Relaxed structures from a DFT study of SiMe3Cl adsorbed on fluorinated rutile SnO2(110), with 4.7 terminal F and 4.7 bridging F per nm²

They can include metastable forms and reference structures, such as a clean host or a free molecule. Learned potentials proposed many of the starting structures, and made any amorphous part.

A slab (C3ClF24H9O84SiSn48), relaxed in r2SCAN+rVV10 with the first 78 atoms held:
170
Lattice="11.7086 0 0 4.0184 10.9974 0 0 0 35" pbc="T T F"
F 2.622 1.834 5.001
F 5.241 3.667 5.001
F 7.865 5.499 5.001
F 10.487 7.33 5.001
F 13.108 9.16 5.001
F 4.019 10.996 5
F 7.162 0.92 5.77
F 9.783 2.751 5.77
F 12.404 4.586 5.769
F 3.317 6.419 5.77
F 5.939 8.251 5.77
F 8.559 10.085 5.769
Sn 11.705 0.003 6.897
Sn 2.618 1.837 6.897
Sn 5.239 3.67 6.898
Sn 7.86 5.502 6.898
Sn 10.481 7.336 6.897
Sn 13.102 9.168 6.897
O 9.626 0.186 7.003
O 4.697 1.655 7.011
O 12.247 2.019 7.004
O 7.318 3.487 7.01
O 3.159 3.853 7.006
O 9.939 5.321 7.011
O 5.781 5.686 7.006
O 12.559 7.154 7.012
O 8.402 7.519 7.005
O 3.473 8.987 7.01
O 11.023 9.352 7.005
O 6.094 10.82 7.011
Sn 5.851 0.004 7.1
Sn 8.472 1.837 7.101
Sn 11.093 3.67 7.098
Sn 13.714 5.503 7.1
Sn 4.627 7.336 7.1
Sn 7.248 9.169 7.099
O 7.161 0.921 8.353
O 9.782 2.755 8.352
O 12.402 4.587 8.352
O 3.316 6.42 8.352
O 5.937 8.254 8.352
O 8.558 10.087 8.352
O 11.704 0.006 8.982
O 2.617 1.838 8.983
O 5.239 3.671 8.984
O 7.86 5.503 8.984
O 10.481 7.336 8.983
O 13.102 9.17 8.983
Sn 1.308 0.92 10.277
Sn 3.929 2.753 10.277
Sn 6.55 4.586 10.278
Sn 9.171 6.419 10.278
Sn 11.792 8.252 10.277
Sn 14.413 10.085 10.277
O 9.217 0.771 10.363
Sn 7.162 0.921 10.416
O 5.106 1.071 10.364
O 11.839 2.604 10.364
Sn 9.783 2.753 10.415
O 7.727 2.903 10.363
O 2.751 4.437 10.364
Sn 12.404 4.586 10.414
O 10.348 4.736 10.364
O 5.373 6.27 10.362
Sn 3.317 6.42 10.415
O 12.969 6.569 10.362
O 7.994 8.103 10.363
Sn 5.938 8.252 10.415
O 3.882 8.402 10.363
O 10.614 9.936 10.362
Sn 8.559 10.085 10.415
O 6.503 10.235 10.362
O 11.706 0.004 11.594
O 2.618 1.837 11.595
O 5.239 3.671 11.595
O 7.86 5.504 11.595
O 10.482 7.336 11.595
O 13.102 9.169 11.594
O 7.16 0.923 12.454
O 9.782 2.755 12.454
O 12.403 4.587 12.454
O 3.317 6.42 12.454
O 5.937 8.254 12.454
O 8.556 10.087 12.454
Sn 11.704 0.005 13.629
Sn 2.618 1.838 13.631
Sn 5.238 3.671 13.632
Sn 7.859 5.504 13.63
Sn 10.483 7.338 13.636
Sn 13.1 9.169 13.636
O 9.648 0.153 13.684
O 4.674 1.689 13.688
O 12.271 1.988 13.683
O 7.294 3.521 13.687
O 3.183 3.82 13.684
O 9.916 5.355 13.692
O 5.803 5.653 13.684
O 12.537 7.186 13.683
O 8.426 7.486 13.687
O 3.448 9.02 13.69
O 11.045 9.32 13.678
O 6.071 10.853 13.688
Sn 5.85 0.004 13.77
Sn 8.472 1.837 13.769
Sn 11.094 3.671 13.771
Sn 13.714 5.504 13.771
Sn 4.626 7.337 13.772
Sn 7.248 9.169 13.773
O 7.163 0.918 15.066
O 9.783 2.75 15.064
O 12.405 4.586 15.067
O 3.316 6.418 15.067
O 5.94 8.248 15.065
O 8.562 10.084 15.068
O 11.701 0.013 15.69
O 2.617 1.844 15.694
O 5.236 3.674 15.696
O 7.853 5.505 15.692
O 10.485 7.348 15.7
O 13.088 9.17 15.7
Sn 1.308 0.924 16.942
Sn 3.927 2.758 16.947
Sn 6.547 4.589 16.948
Sn 9.167 6.419 16.935
Sn 14.415 10.087 16.936
O 5.083 1.108 17.041
O 11.86 2.572 17.047
O 7.703 2.939 17.04
O 10.322 4.765 17.037
Sn 11.788 8.255 16.981
O 3.862 8.436 17.031
O 6.478 10.269 17.03
O 9.237 0.74 17.053
Sn 7.158 0.924 17.148
Sn 9.782 2.755 17.149
O 2.773 4.408 17.053
O 5.394 6.239 17.052
O 12.943 6.602 17.051
O 8.014 8.073 17.052
O 10.634 9.908 17.069
Sn 12.401 4.589 17.153
Sn 3.313 6.425 17.153
Sn 5.936 8.255 17.151
Sn 8.555 10.088 17.156
F 0.007 0.005 18.269
F 2.619 1.838 18.277
F 5.239 3.669 18.281
F 7.86 5.501 18.274
F 10.463 7.303 18.273
F 13.136 9.163 18.269
F 7.159 0.963 19.052
F 9.77 2.747 19.051
F 12.397 4.576 19.052
F 3.315 6.44 19.054
F 5.92 8.271 19.051
F 8.516 10.129 19.053
H 9.462 0.307 19.973
H 14.444 9.878 20.484
Cl 11.281 8.828 20.713
C 13.851 10.73 20.824
H 10.484 0.39 21.405
H 6.907 1.067 21.464
Si 12.419 10.156 21.867
C 7.286 0.558 22.351
H 6.435 0.198 22.932
H 7.833 1.284 22.958
H 13.627 8.331 23.012
C 13.015 9.176 23.331
H 12.175 8.789 23.911
H 13.619 9.808 23.986

A slab (C3ClF24H9O84SiSn48), relaxed in r2SCAN+rVV10 with the first 78 atoms held:
170
Lattice="11.7086 0 0 4.0184 10.9974 0 0 0 35" pbc="T T F"
F 2.622 1.834 5.001
F 5.241 3.667 5.001
F 7.865 5.499 5.001
F 10.487 7.33 5.001
F 13.108 9.16 5.001
F 4.019 10.996 5
F 7.162 0.92 5.77
F 9.783 2.751 5.77
F 12.404 4.586 5.769
F 3.317 6.419 5.77
F 5.939 8.251 5.77
F 8.559 10.085 5.769
Sn 11.705 0.003 6.897
Sn 2.618 1.837 6.897
Sn 5.239 3.67 6.898
Sn 7.86 5.502 6.898
Sn 10.481 7.336 6.897
Sn 13.102 9.168 6.897
O 9.626 0.186 7.003
O 4.697 1.655 7.011
O 12.247 2.019 7.004
O 7.318 3.487 7.01
O 3.159 3.853 7.006
O 9.939 5.321 7.011
O 5.781 5.686 7.006
O 12.559 7.154 7.012
O 8.402 7.519 7.005
O 3.473 8.987 7.01
O 11.023 9.352 7.005
O 6.094 10.82 7.011
Sn 5.851 0.004 7.1
Sn 8.472 1.837 7.101
Sn 11.093 3.67 7.098
Sn 13.714 5.503 7.1
Sn 4.627 7.336 7.1
Sn 7.248 9.169 7.099
O 7.161 0.921 8.353
O 9.782 2.755 8.352
O 12.402 4.587 8.352
O 3.316 6.42 8.352
O 5.937 8.254 8.352
O 8.558 10.087 8.352
O 11.704 0.006 8.982
O 2.617 1.838 8.983
O 5.239 3.671 8.984
O 7.86 5.503 8.984
O 10.481 7.336 8.983
O 13.102 9.17 8.983
Sn 1.308 0.92 10.277
Sn 3.929 2.753 10.277
Sn 6.55 4.586 10.278
Sn 9.171 6.419 10.278
Sn 11.792 8.252 10.277
Sn 14.413 10.085 10.277
O 9.217 0.771 10.363
Sn 7.162 0.921 10.416
O 5.106 1.071 10.364
O 11.839 2.604 10.364
Sn 9.783 2.753 10.415
O 7.727 2.903 10.363
O 2.751 4.437 10.364
Sn 12.404 4.586 10.414
O 10.348 4.736 10.364
O 5.373 6.27 10.362
Sn 3.317 6.42 10.415
O 12.969 6.569 10.362
O 7.994 8.103 10.363
Sn 5.938 8.252 10.415
O 3.882 8.402 10.363
O 10.614 9.936 10.362
Sn 8.559 10.085 10.415
O 6.503 10.235 10.362
O 11.706 0.004 11.594
O 2.618 1.837 11.595
O 5.239 3.671 11.595
O 7.86 5.504 11.595
O 10.482 7.336 11.595
O 13.102 9.169 11.594
O 7.161 0.92 12.454
O 9.784 2.754 12.454
O 12.405 4.586 12.454
O 3.318 6.418 12.454
O 5.939 8.251 12.455
O 8.559 10.084 12.454
Sn 11.704 0.002 13.635
Sn 2.619 1.837 13.63
Sn 5.239 3.67 13.632
Sn 7.86 5.503 13.632
Sn 10.482 7.335 13.629
Sn 13.105 9.17 13.635
O 9.649 0.155 13.68
O 4.675 1.688 13.684
O 12.271 1.985 13.691
O 7.295 3.52 13.685
O 3.184 3.819 13.688
O 9.915 5.352 13.684
O 5.805 5.652 13.688
O 12.538 7.187 13.688
O 8.425 7.485 13.687
O 3.452 9.018 13.678
O 11.047 9.318 13.69
O 6.071 10.852 13.688
Sn 5.851 0.003 13.77
Sn 8.473 1.837 13.769
Sn 11.094 3.67 13.772
Sn 13.715 5.503 13.772
Sn 4.627 7.336 13.773
Sn 7.247 9.168 13.773
O 7.162 0.922 15.064
O 9.781 2.753 15.068
O 12.402 4.588 15.066
O 3.317 6.421 15.069
O 5.936 8.253 15.069
O 8.558 10.087 15.066
O 2.625 1.836 15.692
O 5.242 3.666 15.697
O 7.861 5.499 15.697
O 10.478 7.329 15.69
O 13.115 9.173 15.697
O 15.718 10.992 15.699
Sn 1.31 0.922 16.934
Sn 3.93 2.754 16.949
Sn 6.55 4.585 16.948
Sn 9.169 6.416 16.948
Sn 11.79 8.25 16.93
O 11.863 2.576 17.04
O 2.773 4.401 17.042
O 5.396 6.236 17.045
O 12.947 6.599 17.042
O 8.018 8.068 17.043
O 10.635 9.904 17.036
Sn 14.418 10.083 16.981
O 6.485 10.266 17.048
O 9.241 0.736 17.056
Sn 7.163 0.918 17.145
O 5.085 1.103 17.053
O 7.704 2.933 17.053
O 10.322 4.766 17.051
O 3.862 8.432 17.064
Sn 9.786 2.751 17.154
Sn 12.404 4.587 17.152
Sn 3.316 6.418 17.156
Sn 5.939 8.251 17.157
Sn 8.559 10.084 17.152
F 0.019 0.035 18.271
F 2.619 1.837 18.275
F 5.24 3.67 18.282
F 7.858 5.5 18.281
F 10.479 7.333 18.271
F 13.072 9.159 18.262
F 7.167 0.907 19.051
F 9.775 2.74 19.057
F 12.397 4.593 19.052
F 3.317 6.383 19.055
F 5.959 8.243 19.055
F 8.586 10.078 19.053
H 11.289 9.637 20.078
H 11.868 8.034 20.628
Cl 14.765 9.541 20.729
C 11.597 9.045 20.942
H 8.716 1.169 21.002
H 10.731 8.97 21.605
Si 13.011 9.864 21.836
C 8.773 0.7 21.986
H 7.846 0.927 22.519
H 9.602 1.151 22.533
H 13.474 7.967 23.349
C 13.312 9.038 23.477
H 14.187 9.46 23.972
H 12.446 9.179 24.128

A slab (C3ClF24H9O84SiSn48), relaxed in r2SCAN+rVV10 with the first 78 atoms held:
170
Lattice="11.7086 0 0 4.0184 10.9974 0 0 0 35" pbc="T T F"
F 2.622 1.834 5.001
F 5.241 3.667 5.001
F 7.865 5.499 5.001
F 10.487 7.33 5.001
F 13.108 9.16 5.001
F 4.019 10.996 5
F 7.162 0.92 5.77
F 9.783 2.751 5.77
F 12.404 4.586 5.769
F 3.317 6.419 5.77
F 5.939 8.251 5.77
F 8.559 10.085 5.769
Sn 11.705 0.003 6.897
Sn 2.618 1.837 6.897
Sn 5.239 3.67 6.898
Sn 7.86 5.502 6.898
Sn 10.481 7.336 6.897
Sn 13.102 9.168 6.897
O 9.626 0.186 7.003
O 4.697 1.655 7.011
O 12.247 2.019 7.004
O 7.318 3.487 7.01
O 3.159 3.853 7.006
O 9.939 5.321 7.011
O 5.781 5.686 7.006
O 12.559 7.154 7.012
O 8.402 7.519 7.005
O 3.473 8.987 7.01
O 11.023 9.352 7.005
O 6.094 10.82 7.011
Sn 5.851 0.004 7.1
Sn 8.472 1.837 7.101
Sn 11.093 3.67 7.098
Sn 13.714 5.503 7.1
Sn 4.627 7.336 7.1
Sn 7.248 9.169 7.099
O 7.161 0.921 8.353
O 9.782 2.755 8.352
O 12.402 4.587 8.352
O 3.316 6.42 8.352
O 5.937 8.254 8.352
O 8.558 10.087 8.352
O 11.704 0.006 8.982
O 2.617 1.838 8.983
O 5.239 3.671 8.984
O 7.86 5.503 8.984
O 10.481 7.336 8.983
O 13.102 9.17 8.983
Sn 1.308 0.92 10.277
Sn 3.929 2.753 10.277
Sn 6.55 4.586 10.278
Sn 9.171 6.419 10.278
Sn 11.792 8.252 10.277
Sn 14.413 10.085 10.277
O 9.217 0.771 10.363
Sn 7.162 0.921 10.416
O 5.106 1.071 10.364
O 11.839 2.604 10.364
Sn 9.783 2.753 10.415
O 7.727 2.903 10.363
O 2.751 4.437 10.364
Sn 12.404 4.586 10.414
O 10.348 4.736 10.364
O 5.373 6.27 10.362
Sn 3.317 6.42 10.415
O 12.969 6.569 10.362
O 7.994 8.103 10.363
Sn 5.938 8.252 10.415
O 3.882 8.402 10.363
O 10.614 9.936 10.362
Sn 8.559 10.085 10.415
O 6.503 10.235 10.362
O 11.706 0.004 11.594
O 2.618 1.837 11.595
O 5.239 3.671 11.595
O 7.86 5.504 11.595
O 10.482 7.336 11.595
O 13.102 9.169 11.594
O 7.162 0.92 12.455
O 9.784 2.753 12.454
O 12.405 4.584 12.453
O 3.319 6.417 12.453
O 5.941 8.25 12.454
O 8.56 10.083 12.454
Sn 11.704 0.002 13.635
Sn 2.619 1.836 13.63
Sn 5.24 3.669 13.632
Sn 7.861 5.502 13.631
Sn 10.483 7.335 13.629
Sn 13.106 9.169 13.636
O 9.65 0.154 13.683
O 4.675 1.687 13.683
O 12.271 1.985 13.692
O 7.295 3.52 13.684
O 3.184 3.819 13.688
O 9.916 5.352 13.683
O 5.805 5.651 13.688
O 12.539 7.186 13.684
O 8.426 7.484 13.689
O 3.452 9.017 13.677
O 11.049 9.317 13.691
O 6.071 10.851 13.687
Sn 5.852 0.003 13.772
Sn 8.473 1.836 13.772
Sn 11.094 3.669 13.771
Sn 13.715 5.503 13.769
Sn 4.628 7.335 13.77
Sn 7.248 9.168 13.773
O 7.162 0.922 15.068
O 9.782 2.754 15.067
O 12.403 4.59 15.064
O 3.315 6.422 15.066
O 5.934 8.254 15.068
O 8.556 10.089 15.065
O 2.626 1.834 15.692
O 5.243 3.665 15.696
O 7.862 5.495 15.694
O 10.485 7.326 15.69
O 13.118 9.167 15.7
O 15.721 10.988 15.7
Sn 1.311 0.921 16.934
Sn 3.932 2.751 16.947
Sn 6.551 4.582 16.948
Sn 9.17 6.416 16.942
Sn 11.791 8.25 16.935
O 11.866 2.575 17.037
O 2.776 4.4 17.039
O 10.327 4.767 17.047
O 5.395 6.232 17.04
O 8.019 8.067 17.029
O 10.635 9.901 17.03
Sn 14.418 10.082 16.982
O 9.244 0.737 17.051
O 5.085 1.101 17.053
O 7.705 2.931 17.054
Sn 12.405 4.585 17.148
Sn 3.32 6.415 17.148
O 12.95 6.599 17.053
O 3.862 8.429 17.07
O 6.483 10.264 17.053
Sn 7.165 0.914 17.154
Sn 9.786 2.751 17.153
Sn 5.942 8.248 17.156
Sn 8.56 10.082 17.151
F 0.015 0.037 18.273
F 2.618 1.838 18.274
F 5.239 3.67 18.282
F 7.859 5.501 18.277
F 10.47 7.334 18.268
F 13.069 9.174 18.268
F 7.164 0.898 19.054
F 9.791 2.762 19.053
F 12.416 4.594 19.051
F 3.318 6.375 19.053
F 5.982 8.206 19.053
F 8.578 10.064 19.051
H 12.698 7.041 19.973
H 11.743 8.478 20.471
Cl 14.921 9.499 20.704
C 12.329 7.625 20.819
H 11.671 6.976 21.402
H 3.527 6.266 21.477
Si 13.763 8.193 21.863
C 3.151 6.784 22.36
H 4.003 7.136 22.943
H 2.593 6.067 22.968
H 12.569 10.04 22.986
C 13.171 9.192 23.315
H 14.012 9.575 23.895
H 12.557 8.572 23.973

A slab (C3ClF24H9O84SiSn48), relaxed in r2SCAN+rVV10 with the first 78 atoms held:
170
Lattice="11.7086 0 0 4.0184 10.9974 0 0 0 35" pbc="T T F"
F 2.622 1.834 5.001
F 5.241 3.667 5.001
F 7.865 5.499 5.001
F 10.487 7.33 5.001
F 13.108 9.16 5.001
F 4.019 10.996 5
F 7.162 0.92 5.77
F 9.783 2.751 5.77
F 12.404 4.586 5.769
F 3.317 6.419 5.77
F 5.939 8.251 5.77
F 8.559 10.085 5.769
Sn 11.705 0.003 6.897
Sn 2.618 1.837 6.897
Sn 5.239 3.67 6.898
Sn 7.86 5.502 6.898
Sn 10.481 7.336 6.897
Sn 13.102 9.168 6.897
O 9.626 0.186 7.003
O 4.697 1.655 7.011
O 12.247 2.019 7.004
O 7.318 3.487 7.01
O 3.159 3.853 7.006
O 9.939 5.321 7.011
O 5.781 5.686 7.006
O 12.559 7.154 7.012
O 8.402 7.519 7.005
O 3.473 8.987 7.01
O 11.023 9.352 7.005
O 6.094 10.82 7.011
Sn 5.851 0.004 7.1
Sn 8.472 1.837 7.101
Sn 11.093 3.67 7.098
Sn 13.714 5.503 7.1
Sn 4.627 7.336 7.1
Sn 7.248 9.169 7.099
O 7.161 0.921 8.353
O 9.782 2.755 8.352
O 12.402 4.587 8.352
O 3.316 6.42 8.352
O 5.937 8.254 8.352
O 8.558 10.087 8.352
O 11.704 0.006 8.982
O 2.617 1.838 8.983
O 5.239 3.671 8.984
O 7.86 5.503 8.984
O 10.481 7.336 8.983
O 13.102 9.17 8.983
Sn 1.308 0.92 10.277
Sn 3.929 2.753 10.277
Sn 6.55 4.586 10.278
Sn 9.171 6.419 10.278
Sn 11.792 8.252 10.277
Sn 14.413 10.085 10.277
O 9.217 0.771 10.363
Sn 7.162 0.921 10.416
O 5.106 1.071 10.364
O 11.839 2.604 10.364
Sn 9.783 2.753 10.415
O 7.727 2.903 10.363
O 2.751 4.437 10.364
Sn 12.404 4.586 10.414
O 10.348 4.736 10.364
O 5.373 6.27 10.362
Sn 3.317 6.42 10.415
O 12.969 6.569 10.362
O 7.994 8.103 10.363
Sn 5.938 8.252 10.415
O 3.882 8.402 10.363
O 10.614 9.936 10.362
Sn 8.559 10.085 10.415
O 6.503 10.235 10.362
O 11.706 0.004 11.594
O 2.618 1.837 11.595
O 5.239 3.671 11.595
O 7.86 5.504 11.595
O 10.482 7.336 11.595
O 13.102 9.169 11.594
O 7.162 0.919 12.455
O 9.784 2.752 12.454
O 12.405 4.586 12.454
O 3.318 6.419 12.455
O 5.938 8.252 12.455
O 8.559 10.084 12.455
Sn 11.706 0.004 13.631
Sn 2.618 1.836 13.631
Sn 5.24 3.67 13.632
Sn 7.861 5.502 13.633
Sn 10.482 7.335 13.631
Sn 13.104 9.168 13.631
O 9.65 0.153 13.688
O 4.674 1.687 13.687
O 12.271 1.986 13.688
O 7.296 3.52 13.685
O 3.183 3.819 13.69
O 9.917 5.353 13.685
O 5.805 5.652 13.69
O 12.538 7.186 13.687
O 8.426 7.485 13.689
O 3.451 9.019 13.687
O 11.048 9.318 13.69
O 6.071 10.852 13.687
Sn 5.851 0.004 13.773
Sn 8.472 1.837 13.769
Sn 11.094 3.67 13.768
Sn 13.715 5.503 13.772
Sn 4.628 7.335 13.772
Sn 7.249 9.168 13.772
O 7.162 0.923 15.068
O 9.783 2.755 15.066
O 12.402 4.587 15.067
O 3.316 6.421 15.068
O 5.937 8.253 15.069
O 8.558 10.087 15.069
O 11.707 0.002 15.698
O 2.617 1.833 15.696
O 5.242 3.665 15.695
O 7.864 5.497 15.698
O 10.486 7.331 15.695
O 13.107 9.168 15.696
Sn 1.308 0.917 16.949
Sn 3.927 2.751 16.945
Sn 6.548 4.584 16.95
Sn 9.174 6.42 16.95
Sn 11.795 8.253 16.945
Sn 14.416 10.083 16.949
O 11.861 2.569 17.05
O 2.772 4.402 17.043
O 5.395 6.234 17.041
O 8.02 8.07 17.041
O 10.641 9.905 17.044
O 9.244 0.739 17.05
O 5.084 1.101 17.052
Sn 9.785 2.751 17.145
O 7.707 2.935 17.056
O 10.325 4.766 17.056
O 12.948 6.6 17.052
O 3.862 8.433 17.055
O 6.48 10.264 17.055
Sn 7.162 0.919 17.151
Sn 12.406 4.585 17.151
Sn 3.318 6.417 17.153
Sn 5.941 8.248 17.154
Sn 8.561 10.083 17.154
F 11.705 0.005 18.283
F 2.616 1.836 18.28
F 5.227 3.668 18.275
F 7.854 5.513 18.272
F 10.488 7.347 18.275
F 13.104 9.17 18.279
F 7.177 0.927 19.053
F 9.779 2.759 19.053
F 12.394 4.574 19.053
F 3.324 6.405 19.052
F 5.957 8.224 19.053
F 8.571 10.074 19.053
H 7.418 3.346 20.004
H 10.04 5.179 20.001
H 6.49 4.798 20.515
H 8.996 6.549 20.512
C 7.074 3.939 20.856
C 9.602 5.706 20.853
H 6.42 3.304 21.456
H 10.424 6.102 21.451
H 9.949 2.516 21.585
Si 8.556 4.512 21.826
C 9.563 3.071 22.442
H 8.948 2.406 23.049
H 10.402 3.421 23.046
Cl 7.841 5.54 23.485
